Relaxed structures from a DFT study of C at the coincidence interface of Ru(0001) with N-terminated WC-type TaN(0001)

They can include metastable forms and reference structures, such as a clean host or a free molecule. Learned potentials proposed many of the starting structures, and made any amorphous part.

A periodic cell (CN52Ru95Ta39), relaxed in r2SCAN with the first 42 atoms held:
187
Lattice="10.8172 0 0 -5.4086 9.368 0 -5.4086 3.1227 22.3276" pbc="T T T"
Ta 5.382 3.135 19.034
Ta -2.513 3.827 19.01
Ta 0.411 4.533 19.034
Ta 3.305 5.283 19.022
Ta -4.585 6.02 19.01
Ta -1.65 6.718 19.01
Ta 1.244 7.453 19.029
Ta -6.669 8.159 19.029
Ta -3.723 8.896 19.034
Ta -0.824 9.621 19.022
Ta -8.732 10.321 19.029
Ta -5.82 11.028 19.022
Ta -2.916 11.767 19.061
N -2.916 5.522 20.111
N -0.888 3.342 20.158
N -5.817 4.856 20.158
N -0.02 6.228 20.165
N -4.975 7.676 20.165
N -2.042 8.367 20.158
N -9.161 12.029 20.165
N 2.049 4.13 20.273
N 2.893 6.957 20.268
N 0.831 9.142 20.268
N -7.063 9.834 20.268
N -4.194 10.517 20.273
N -1.194 11.285 20.273
Ru 2.553 5.537 21.945
Ru -0.228 10.146 21.945
Ru -5.663 10.25 21.945
Ru 3.923 3.107 22.012
Ru 1.165 3.283 22.012
Ru -6.988 7.843 22.005
Ru 1.131 7.888 22.005
Ru -8.298 10.202 22.005
Ru -3.017 10.175 22.012
Ru -4.207 3.129 22.051
Ru -1.509 3.239 22.06
Ru -5.596 5.445 22.06
Ru -2.916 5.522 22.095
Ru -0.198 5.599 22.051
Ru -4.342 7.836 22.051
Ru -1.642 7.881 22.06
Ru -2.92 5.522 1.735
Ru -0.226 0.833 1.788
Ru 2.48 0.839 1.8
Ru 5.205 0.836 1.788
Ru 7.907 0.834 1.751
Ru -1.567 3.185 1.754
Ru 1.138 3.188 1.801
Ru 3.841 3.177 1.8
Ru 6.564 3.171 1.77
Ru -0.222 5.547 1.762
Ru 2.486 5.535 1.791
Ru 5.19 5.518 1.752
Ru -4.294 7.849 1.757
Ru -1.571 7.868 1.753
Ru 1.134 7.883 1.754
Ru 3.827 7.857 1.753
Ru -0.219 2.402 3.902
Ru 2.478 2.403 3.929
Ru 5.182 2.407 3.909
Ru 7.897 2.398 3.889
Ru -1.575 4.743 3.883
Ru 1.127 4.744 3.907
Ru 3.826 4.736 3.921
Ru 6.534 4.739 3.872
Ru -2.932 7.089 3.868
Ru -0.225 7.097 3.888
Ru 2.472 7.089 3.909
Ru 5.173 7.08 3.883
Ru -4.281 9.428 3.901
Ru -1.579 9.436 3.901
Ru 1.132 9.438 3.929
Ru 3.834 9.421 3.906
Ru -2.942 5.529 6.017
Ru -0.236 5.532 6.046
Ru 5.178 5.526 6.044
Ru -4.296 7.863 6.034
Ru -1.584 7.867 6.035
Ru 3.814 7.869 6.045
Ru -5.649 10.21 6.044
Ru 5.176 0.849 6.054
Ru 7.879 0.848 6.059
Ru -1.594 3.183 6.053
Ru 1.112 3.194 6.067
Ru 3.828 3.182 6.074
Ru 6.527 3.188 6.064
Ru 2.469 5.532 6.067
Ru 1.118 7.87 6.054
Ru -2.944 10.204 6.065
Ru -1.605 4.76 8.137
Ru -2.948 7.094 8.127
Ru 5.163 7.098 8.14
Ru -0.237 2.393 8.181
Ru 2.448 2.391 8.192
Ru 5.195 2.404 8.2
Ru 7.82 2.414 8.171
Ru 3.82 4.747 8.197
Ru 6.515 4.723 8.159
Ru 1.119 4.751 8.197
Ru -0.232 7.083 8.164
Ru 2.466 7.082 8.191
Ru -4.318 9.429 8.175
Ru -1.585 9.429 8.176
Ru 1.1 9.432 8.184
Ru 3.821 9.419 8.183
Ru 3.829 3.101 10.222
Ru 1.171 3.237 10.238
Ru -1.504 3.281 10.214
Ru 5.204 5.44 10.231
Ru -2.937 5.55 10.184
Ru -0.243 5.59 10.237
Ru -4.371 7.824 10.202
Ru -1.681 7.903 10.21
Ru -3.045 10.195 10.227
Ru 2.508 5.467 10.345
Ru 3.834 7.771 10.271
Ru 1.067 7.894 10.27
Ru 2.473 10.141 10.257
Ru -5.641 10.24 10.348
Ru -0.319 10.166 10.363
C -3.212 2.577 10.898
N 4.263 1.94 11.991
N 2.067 4.113 12.011
N 2.936 6.937 11.987
N 0.848 9.156 11.963
N -7.008 9.834 12.002
N -4.15 10.53 12.02
N 7.042 2.746 12.065
N -0.867 3.358 12.143
N 5.045 4.802 12.097
N 0.013 6.203 12.111
N -4.92 7.704 12.116
N -2.028 8.361 12.127
N -2.899 5.488 12.153
Ta 2.529 2.402 13.209
Ta 3.341 5.276 13.246
Ta -4.566 6.023 13.245
Ta 1.271 7.455 13.229
Ta -6.646 8.16 13.235
Ta -0.799 9.623 13.245
Ta 2.113 10.312 13.247
Ta 5.404 3.132 13.28
Ta -2.465 3.852 13.321
Ta 0.441 4.543 13.263
Ta -1.631 6.714 13.262
Ta -3.701 8.901 13.264
Ta -5.804 11.039 13.258
N -3.736 2.633 14.733
N 2.093 4.073 14.725
N 4.987 4.814 14.739
N 0.023 6.244 14.74
N 2.918 6.964 14.71
N -4.98 7.691 14.739
N -2.051 8.414 14.745
N 0.856 9.13 14.704
N -7.059 9.837 14.714
N -4.135 10.569 14.726
N -1.244 11.295 14.722
N -0.811 3.346 14.76
N -2.895 5.528 14.759
Ta 2.506 2.399 16.14
Ta 5.41 3.123 16.142
Ta -2.489 3.835 16.148
Ta 0.429 4.556 16.145
Ta 3.331 5.282 16.136
Ta -4.572 6.008 16.136
Ta -1.648 6.728 16.139
Ta 1.259 7.445 16.132
Ta -6.65 8.163 16.134
Ta -3.729 8.89 16.142
Ta -0.82 9.612 16.137
Ta 2.089 10.325 16.135
Ta -5.811 11.041 16.142
N -3.746 2.633 17.54
N -0.823 3.341 17.539
N 4.979 4.809 17.534
N -2.909 5.525 17.522
N 0.011 6.244 17.539
N -4.991 7.688 17.537
N -2.06 8.418 17.535
N 2.079 4.071 17.56
N 2.906 6.964 17.554
N 0.842 9.133 17.554
N -7.066 9.836 17.555
N -4.144 10.566 17.561
N -1.249 11.297 17.558

A periodic cell (CN52Ru96Ta39), relaxed in r2SCAN with the first 42 atoms held:
188
Lattice="10.8172 0 0 -5.4086 9.368 0 -5.4086 3.1227 22.3276" pbc="T T T"
Ta 5.382 3.135 19.034
Ta -2.513 3.827 19.01
Ta 0.411 4.533 19.034
Ta 3.305 5.283 19.022
Ta -4.585 6.02 19.01
Ta -1.65 6.718 19.01
Ta 1.244 7.453 19.029
Ta -6.669 8.159 19.029
Ta -3.723 8.896 19.034
Ta -0.824 9.621 19.022
Ta -8.732 10.321 19.029
Ta -5.82 11.028 19.022
Ta -2.916 11.767 19.061
N -2.916 5.522 20.111
N -0.888 3.342 20.158
N -5.817 4.856 20.158
N -0.02 6.228 20.165
N -4.975 7.676 20.165
N -2.042 8.367 20.158
N -9.161 12.029 20.165
N 2.049 4.13 20.273
N 2.893 6.957 20.268
N 0.831 9.142 20.268
N -7.063 9.834 20.268
N -4.194 10.517 20.273
N -1.194 11.285 20.273
Ru 2.553 5.537 21.945
Ru -0.228 10.146 21.945
Ru -5.663 10.25 21.945
Ru 3.923 3.107 22.012
Ru 1.165 3.283 22.012
Ru -6.988 7.843 22.005
Ru 1.131 7.888 22.005
Ru -8.298 10.202 22.005
Ru -3.017 10.175 22.012
Ru -4.207 3.129 22.051
Ru -1.509 3.239 22.06
Ru -5.596 5.445 22.06
Ru -2.916 5.522 22.095
Ru -0.198 5.599 22.051
Ru -4.342 7.836 22.051
Ru -1.642 7.881 22.06
Ru 7.914 0.836 1.742
Ru -1.564 3.187 1.749
Ru -2.92 5.529 1.73
Ru -0.217 5.554 1.746
Ru -1.569 7.872 1.746
Ru 1.137 7.884 1.746
Ru 3.832 7.86 1.746
Ru -0.223 0.835 1.787
Ru 2.484 0.842 1.792
Ru 5.207 0.84 1.783
Ru 1.144 3.192 1.794
Ru 3.849 3.179 1.793
Ru 6.57 3.175 1.753
Ru 2.49 5.541 1.782
Ru 5.195 5.524 1.75
Ru -4.291 7.853 1.753
Ru -0.209 2.413 3.886
Ru 2.497 2.405 3.91
Ru 5.193 2.409 3.894
Ru 7.901 2.399 3.873
Ru 3.835 4.744 3.892
Ru 6.543 4.745 3.861
Ru -1.567 4.762 3.851
Ru 1.134 4.76 3.889
Ru -2.925 7.097 3.858
Ru -0.217 7.104 3.869
Ru 2.483 7.097 3.897
Ru 5.185 7.088 3.885
Ru -4.271 9.433 3.894
Ru -1.57 9.444 3.892
Ru 1.14 9.442 3.893
Ru 3.842 9.426 3.905
Ru 5.196 0.849 6.048
Ru 7.89 0.849 6.024
Ru 2.488 0.851 6.046
Ru -1.617 3.218 5.973
Ru 1.176 3.223 6
Ru 6.548 3.188 6.036
Ru -2.923 5.541 6.011
Ru 2.484 5.546 6.038
Ru 5.191 5.53 6.034
Ru -0.228 5.553 6.022
Ru -4.278 7.877 6.03
Ru -1.573 7.882 6.024
Ru 1.131 7.887 6.026
Ru 3.834 7.886 6.039
Ru -5.631 10.204 6.024
Ru 3.848 3.19 6.054
Ru -0.227 2.467 7.966
Ru 6.545 4.747 8.136
Ru -1.589 4.765 8.133
Ru -2.926 7.102 8.123
Ru -0.222 7.114 8.139
Ru 5.184 7.086 8.123
Ru 2.491 2.409 8.177
Ru 5.193 2.397 8.18
Ru 7.895 2.398 8.155
Ru 1.137 4.789 8.164
Ru 3.824 4.752 8.173
Ru 2.471 7.107 8.158
Ru -4.31 9.434 8.173
Ru -1.57 9.445 8.184
Ru 1.13 9.44 8.184
Ru 3.862 9.446 8.191
C -0.143 2.146 9.819
Ru 3.875 3.103 10.216
Ru 6.604 3.134 10.214
Ru 5.192 5.425 10.213
Ru -2.937 5.557 10.176
Ru -0.229 5.654 10.203
Ru -4.356 7.76 10.192
Ru 3.809 7.757 10.209
Ru -1.665 7.912 10.217
Ru -3.029 10.225 10.225
Ru 1.292 3.348 10.292
Ru 2.496 5.605 10.265
Ru 1.073 7.908 10.266
Ru -0.286 10.222 10.349
Ru 2.517 10.205 10.266
Ru -1.613 3.308 10.362
Ru -5.645 9.889 10.657
N 4.194 1.905 12.03
N 2.945 6.922 12.005
N 0.818 9.114 11.988
N 7.048 2.641 12.111
N 2.051 4.053 12.051
N 5.002 4.832 12.115
N -0.003 6.168 12.12
N -4.929 7.692 12.127
N -2.044 8.348 12.133
N -7.077 9.847 12.099
N -4.148 10.489 12.091
N -0.858 3.328 12.177
N -2.91 5.499 12.158
Ta 1.264 7.429 13.233
Ta 2.509 2.374 13.256
Ta 5.392 3.113 13.26
Ta -2.507 3.809 13.277
Ta 0.425 4.525 13.286
Ta 3.317 5.263 13.256
Ta -4.576 6.003 13.26
Ta -1.641 6.694 13.265
Ta -6.665 8.147 13.265
Ta -3.714 8.869 13.31
Ta -0.819 9.598 13.258
Ta 2.07 10.304 13.267
Ta -5.814 11.018 13.316
N -3.751 2.623 14.745
N 2.081 4.056 14.743
N 4.98 4.796 14.745
N 0.011 6.228 14.746
N 2.908 6.951 14.72
N 0.837 9.114 14.72
N -1.247 11.282 14.738
N -0.829 3.33 14.776
N -2.911 5.508 14.759
N -4.991 7.675 14.755
N -2.058 8.396 14.758
N -7.077 9.823 14.752
N -4.142 10.552 14.764
Ta 5.403 3.114 16.145
Ta -2.498 3.827 16.147
Ta 3.323 5.271 16.141
Ta -4.581 5.995 16.141
Ta -1.657 6.714 16.143
Ta 1.249 7.434 16.137
Ta -6.658 8.152 16.147
Ta -0.827 9.6 16.144
Ta 2.079 10.315 16.147
Ta 2.5 2.39 16.157
Ta 0.418 4.546 16.154
Ta -3.736 8.877 16.16
Ta -5.822 11.03 16.163
N -3.75 2.629 17.543
N -0.831 3.338 17.544
N 4.974 4.802 17.537
N -2.914 5.516 17.523
N 0.006 6.238 17.542
N -4.997 7.68 17.544
N -2.063 8.408 17.541
N 2.074 4.066 17.566
N 2.9 6.957 17.558
N 0.837 9.125 17.559
N -7.073 9.829 17.564
N -4.147 10.56 17.571
N -1.252 11.291 17.564

A periodic cell (CN52Ru96Ta39), relaxed in r2SCAN with the first 42 atoms held:
188
Lattice="10.8172 0 0 -5.4086 9.368 0 -5.4086 3.1227 22.3276" pbc="T T T"
Ta 5.382 3.135 19.034
Ta -2.513 3.827 19.01
Ta 0.411 4.533 19.034
Ta 3.305 5.283 19.022
Ta -4.585 6.02 19.01
Ta -1.65 6.718 19.01
Ta 1.244 7.453 19.029
Ta -6.669 8.159 19.029
Ta -3.723 8.896 19.034
Ta -0.824 9.621 19.022
Ta -8.732 10.321 19.029
Ta -5.82 11.028 19.022
Ta -2.916 11.767 19.061
N -2.916 5.522 20.111
N -0.888 3.342 20.158
N -5.817 4.856 20.158
N -0.02 6.228 20.165
N -4.975 7.676 20.165
N -2.042 8.367 20.158
N -9.161 12.029 20.165
N 2.049 4.13 20.273
N 2.893 6.957 20.268
N 0.831 9.142 20.268
N -7.063 9.834 20.268
N -4.194 10.517 20.273
N -1.194 11.285 20.273
Ru 2.553 5.537 21.945
Ru -0.228 10.146 21.945
Ru -5.663 10.25 21.945
Ru 3.923 3.107 22.012
Ru 1.165 3.283 22.012
Ru -6.988 7.843 22.005
Ru 1.131 7.888 22.005
Ru -8.298 10.202 22.005
Ru -3.017 10.175 22.012
Ru -4.207 3.129 22.051
Ru -1.509 3.239 22.06
Ru -5.596 5.445 22.06
Ru -2.916 5.522 22.095
Ru -0.198 5.599 22.051
Ru -4.342 7.836 22.051
Ru -1.642 7.881 22.06
Ru 7.904 0.847 1.744
Ru -2.929 5.535 1.73
Ru 5.183 5.532 1.747
Ru -1.581 7.88 1.745
Ru 1.128 7.892 1.745
Ru 3.821 7.87 1.747
Ru -0.234 0.844 1.787
Ru 5.196 0.848 1.781
Ru 2.472 0.851 1.795
Ru -1.573 3.195 1.75
Ru 1.132 3.2 1.796
Ru 3.836 3.188 1.793
Ru 6.56 3.185 1.754
Ru 2.477 5.546 1.782
Ru -0.227 5.561 1.751
Ru -4.302 7.862 1.754
Ru -0.233 2.427 3.887
Ru 2.466 2.43 3.919
Ru 5.169 2.428 3.895
Ru 7.881 2.425 3.883
Ru -1.591 4.772 3.86
Ru 1.115 4.772 3.892
Ru 3.813 4.764 3.894
Ru 6.521 4.765 3.857
Ru -2.949 7.117 3.857
Ru -0.238 7.127 3.87
Ru 2.461 7.114 3.895
Ru 5.16 7.105 3.873
Ru 3.823 9.445 3.9
Ru -4.295 9.453 3.898
Ru -1.591 9.462 3.89
Ru 1.119 9.459 3.893
Ru -0.266 0.882 6.045
Ru 2.44 0.875 6.039
Ru 5.155 0.88 6.041
Ru 7.856 0.876 6.011
Ru -1.616 3.233 6.022
Ru 1.099 3.239 6.04
Ru 6.5 3.232 6.028
Ru -2.97 5.578 6.003
Ru -0.257 5.586 5.995
Ru 2.453 5.581 6.047
Ru 5.151 5.573 6.037
Ru -4.325 7.909 6.031
Ru -1.616 7.914 6.02
Ru 1.098 7.917 6.034
Ru 3.797 7.917 6.042
Ru 3.806 3.228 6.051
Ru 7.8 2.425 8.126
Ru -0.266 2.466 8.13
Ru -1.621 4.849 8.082
Ru 1.079 4.846 8.141
Ru 6.489 4.803 8.137
Ru -2.986 7.155 8.127
Ru -0.274 7.154 8.128
Ru 2.44 2.438 8.155
Ru 5.135 2.437 8.173
Ru 3.783 4.799 8.179
Ru 5.126 7.148 8.157
Ru 2.443 7.153 8.188
Ru -4.346 9.494 8.18
Ru -1.617 9.488 8.166
Ru 1.086 9.485 8.166
Ru 3.787 9.494 8.193
Ru -1.793 3.367 10.063
Ru 3.807 3.161 10.209
Ru 6.498 3.202 10.239
Ru 1.272 3.412 10.166
Ru 5.156 5.492 10.218
Ru -2.959 5.6 10.178
Ru -0.273 5.697 10.185
Ru -4.399 7.889 10.218
Ru -1.71 7.965 10.202
Ru 1.022 7.953 10.247
Ru -3.085 10.274 10.242
Ru 2.461 5.619 10.296
Ru 3.777 7.906 10.284
Ru -5.717 10.237 10.317
Ru -0.35 10.262 10.341
Ru 2.413 10.289 10.283
C -0.299 2.74 11.052
N 4.23 1.877 12.028
N 2.947 6.909 12
N 0.855 9.097 11.984
N -7.022 9.79 12.001
N 7.124 2.623 12.07
N 2.041 4.036 12.054
N 5.017 4.826 12.107
N 0.021 6.115 12.126
N -4.907 7.668 12.131
N -1.994 8.323 12.14
N -4.025 10.455 12.108
N -0.756 3.265 12.201
N -2.877 5.457 12.155
Ta 2.545 2.373 13.25
Ta 5.442 3.095 13.243
Ta 1.284 7.408 13.226
Ta -6.633 8.118 13.246
Ta 2.12 10.286 13.241
Ta -2.477 3.784 13.309
Ta 3.337 5.243 13.253
Ta -4.548 5.966 13.255
Ta -1.615 6.658 13.26
Ta -3.68 8.833 13.289
Ta -0.776 9.581 13.254
Ta -5.762 10.932 13.321
Ta 0.462 4.528 13.352
N -3.725 2.608 14.734
N 5.005 4.779 14.742
N 2.927 6.936 14.719
N 0.865 9.103 14.713
N -7.044 9.8 14.73
N -1.217 11.268 14.732
N -0.809 3.308 14.774
N 2.111 4.046 14.755
N -2.894 5.485 14.758
N 0.028 6.218 14.758
N -4.974 7.655 14.755
N -2.038 8.379 14.758
N -4.123 10.528 14.763
Ta 5.421 3.101 16.14
Ta -2.481 3.812 16.149
Ta 3.341 5.26 16.142
Ta -4.565 5.982 16.14
Ta -1.643 6.703 16.144
Ta 1.265 7.425 16.137
Ta -6.643 8.136 16.141
Ta -0.809 9.59 16.141
Ta 2.097 10.302 16.139
Ta 2.518 2.377 16.157
Ta 0.434 4.533 16.166
Ta -3.72 8.861 16.157
Ta -5.804 11.016 16.162
N -3.739 2.619 17.541
N -0.822 3.326 17.547
N 4.984 4.793 17.536
N -2.903 5.508 17.524
N 0.015 6.234 17.544
N -4.988 7.672 17.542
N -2.052 8.402 17.54
N 2.087 4.057 17.569
N 2.91 6.951 17.558
N 0.847 9.12 17.557
N -7.063 9.82 17.561
N -4.136 10.551 17.57
N -1.24 11.284 17.562

A periodic cell (CN52Ru96Ta39), relaxed in r2SCAN with the first 42 atoms held:
188
Lattice="10.8172 0 0 -5.4086 9.368 0 -5.4086 3.1227 22.3276" pbc="T T T"
Ta 5.382 3.135 19.034
Ta -2.513 3.827 19.01
Ta 0.411 4.533 19.034
Ta 3.305 5.283 19.022
Ta -4.585 6.02 19.01
Ta -1.65 6.718 19.01
Ta 1.244 7.453 19.029
Ta -6.669 8.159 19.029
Ta -3.723 8.896 19.034
Ta -0.824 9.621 19.022
Ta -8.732 10.321 19.029
Ta -5.82 11.028 19.022
Ta -2.916 11.767 19.061
N -2.916 5.522 20.111
N -0.888 3.342 20.158
N -5.817 4.856 20.158
N -0.02 6.228 20.165
N -4.975 7.676 20.165
N -2.042 8.367 20.158
N -9.161 12.029 20.165
N 2.049 4.13 20.273
N 2.893 6.957 20.268
N 0.831 9.142 20.268
N -7.063 9.834 20.268
N -4.194 10.517 20.273
N -1.194 11.285 20.273
Ru 2.553 5.537 21.945
Ru -0.228 10.146 21.945
Ru -5.663 10.25 21.945
Ru 3.923 3.107 22.012
Ru 1.165 3.283 22.012
Ru -6.988 7.843 22.005
Ru 1.131 7.888 22.005
Ru -8.298 10.202 22.005
Ru -3.017 10.175 22.012
Ru -4.207 3.129 22.051
Ru -1.509 3.239 22.06
Ru -5.596 5.445 22.06
Ru -2.916 5.522 22.095
Ru -0.198 5.599 22.051
Ru -4.342 7.836 22.051
Ru -1.642 7.881 22.06
Ru 7.91 0.832 1.743
Ru -1.566 3.18 1.746
Ru 6.568 3.169 1.749
Ru -2.921 5.522 1.73
Ru 5.192 5.516 1.747
Ru -1.576 7.867 1.746
Ru 1.133 7.879 1.747
Ru 3.825 7.856 1.748
Ru -0.226 0.829 1.784
Ru 2.479 0.834 1.793
Ru 5.201 0.832 1.784
Ru 1.136 3.185 1.793
Ru 3.844 3.172 1.792
Ru -0.223 5.544 1.754
Ru 2.482 5.533 1.778
Ru -4.294 7.849 1.751
Ru -0.222 2.393 3.891
Ru 2.474 2.391 3.901
Ru 5.191 2.393 3.89
Ru 7.898 2.391 3.874
Ru -1.577 4.737 3.857
Ru 1.121 4.736 3.889
Ru 3.83 4.73 3.886
Ru 6.541 4.731 3.852
Ru -2.935 7.083 3.855
Ru -0.229 7.092 3.861
Ru 2.471 7.085 3.892
Ru 5.174 7.077 3.86
Ru -4.282 9.422 3.894
Ru -1.581 9.431 3.891
Ru 1.134 9.433 3.894
Ru 3.833 9.42 3.895
Ru 3.824 3.135 6.012
Ru -1.589 3.177 6.031
Ru 1.118 3.159 6.035
Ru 6.537 3.178 6.026
Ru -2.94 5.525 6.007
Ru -0.259 5.54 6.012
Ru 2.469 5.523 5.999
Ru 5.2 5.535 5.999
Ru -4.301 7.852 6.028
Ru -1.595 7.863 6.022
Ru 1.096 7.876 6.015
Ru 3.837 7.871 6.019
Ru -5.651 10.198 6.05
Ru -0.226 10.2 6.046
Ru 2.473 10.2 6.029
Ru -2.949 10.2 6.054
Ru -1.609 4.749 8.133
Ru 1.048 4.711 8.087
Ru 3.92 4.674 8.053
Ru 6.528 4.748 8.136
Ru -2.958 7.083 8.137
Ru -0.256 7.101 8.134
Ru 2.457 7.173 8.096
Ru -0.242 2.388 8.184
Ru 2.462 2.391 8.19
Ru 5.176 2.38 8.176
Ru 7.874 2.384 8.156
Ru 5.153 7.079 8.162
Ru -4.318 9.422 8.185
Ru -1.589 9.433 8.179
Ru 1.11 9.426 8.188
Ru 3.818 9.422 8.199
C 2.541 5.501 9.05
Ru 3.846 3.087 10.226
Ru 6.595 3.145 10.216
Ru -1.527 3.247 10.222
Ru 1.14 3.223 10.214
Ru 5.145 5.421 10.242
Ru -2.967 5.529 10.193
Ru -0.285 5.638 10.194
Ru -4.39 7.814 10.218
Ru -1.69 7.91 10.217
Ru -3.053 10.221 10.227
Ru 3.796 7.808 10.296
Ru 1.004 7.92 10.274
Ru -5.645 10.242 10.336
Ru -0.317 10.239 10.339
Ru 2.5 10.24 10.291
Ru 2.273 5.618 10.874
N 4.198 1.926 12.033
N 0.823 9.129 11.984
N -7.047 9.869 11.993
N -4.142 10.533 12.036
N 7.049 2.674 12.109
N -0.847 3.371 12.113
N 2.092 4.042 12.109
N -0.051 6.187 12.125
N 3.015 7.002 12.117
N -4.925 7.709 12.135
N -2.036 8.365 12.131
N 5.022 4.846 12.154
N -2.909 5.519 12.167
Ta 1.271 7.441 13.25
Ta 2.092 10.32 13.24
Ta 2.516 2.377 13.257
Ta 5.404 3.121 13.27
Ta -2.492 3.82 13.26
Ta 0.445 4.55 13.299
Ta 3.355 5.273 13.342
Ta -4.564 6.025 13.275
Ta -1.648 6.72 13.272
Ta -6.624 8.198 13.273
Ta -3.705 8.903 13.278
Ta -0.805 9.613 13.261
Ta -5.803 11.047 13.254
N -3.739 2.631 14.74
N -0.821 3.348 14.747
N 0.849 9.126 14.716
N -7.06 9.849 14.723
N -4.14 10.57 14.743
N -1.24 11.291 14.742
N 2.09 4.074 14.773
N 4.997 4.808 14.77
N -2.905 5.522 14.761
N 0.021 6.243 14.75
N 2.921 6.974 14.757
N -4.981 7.697 14.757
N -2.053 8.415 14.756
Ta -2.491 3.836 16.14
Ta -4.57 6.008 16.148
Ta -1.651 6.725 16.144
Ta 1.258 7.447 16.145
Ta -0.82 9.61 16.144
Ta 2.089 10.326 16.138
Ta -5.815 11.045 16.144
Ta 2.504 2.399 16.16
Ta 5.412 3.12 16.151
Ta 0.424 4.556 16.156
Ta 3.332 5.284 16.169
Ta -6.649 8.169 16.151
Ta -3.73 8.891 16.152
N -3.743 2.634 17.54
N -0.828 3.342 17.539
N 4.984 4.806 17.545
N -2.907 5.521 17.523
N 0.008 6.245 17.543
N -4.99 7.69 17.544
N -2.061 8.416 17.539
N 2.075 4.069 17.571
N 2.904 6.969 17.565
N 0.842 9.134 17.558
N -7.067 9.84 17.559
N -4.148 10.566 17.565
N -1.248 11.296 17.565
